Relaxed structures from a DFT study of rutile TiO2; (100) film at +2% biaxial strain

They can include metastable forms, forms that only their symmetry keeps from distorting, and reference structures, such as a clean host or a free molecule. Many lattices were held, and may come from another functional. Learned potentials proposed many of the starting structures, and made any amorphous part.

A crystal, started in the rutile structure (TiO2), relaxed in PBEsol while clamped as a (100) film:
{"group": "Pnn2", "cell": {"a": 4.495, "b": 4.685, "c": 2.998}, "sites": [["O", "4c", 0.2033, 0.3112, 0.4902], ["Ti", "2b", 0, 0.5, 0.0296]]}

A crystal, started in the rutile structure (TiO2), loosely relaxed in PBEsol while clamped as a (100) film:
{"group": "C2", "cell": {"a": 8.979, "b": 11.992, "c": 6.488, "beta": 133.77}, "sites": [["O", "4c", 0.0547, 0.0024, 0.8128], ["O", "4c", 0.0551, 0.7523, 0.8128], ["O", "4c", 0.0551, 0.2519, 0.8121], ["O", "4c", 0.0553, 0.5024, 0.8125], ["O", "4c", 0.2422, 0.1272, 0.687], ["O", "4c", 0.2425, 0.3772, 0.6874], ["O", "4c", 0.2425, 0.6275, 0.6871], ["O", "4c", 0.2429, 0.8773, 0.6881], ["Ti", "4c", 0.2349, 0.8784, 0.9889], ["Ti", "4c", 0.2368, 0.2521, 0.4954], ["Ti", "4c", 0.2422, 0.5017, 0.4793], ["Ti", "4c", 0.2462, 0.6283, 0.9815]]}

A crystal, started in the rutile structure (TiO2), relaxed in r2SCAN+rVV10 while clamped as a (100) film:
{"group": "Pnn2", "cell": {"a": 4.478, "b": 4.676, "c": 3.01}, "sites": [["O", "4c", 0.2035, 0.3123, 0.4948], ["Ti", "2b", 0, 0.5, 0.0204]]}

A crystal, started in the rutile structure (TiO2), relaxed in LDA while clamped as a (100) film:
{"group": "Pnn2", "cell": {"a": 4.437, "b": 4.643, "c": 2.977}, "sites": [["O", "4c", 0.2045, 0.3131, 0.4985], ["Ti", "2b", 0, 0.5, 0.013]]}
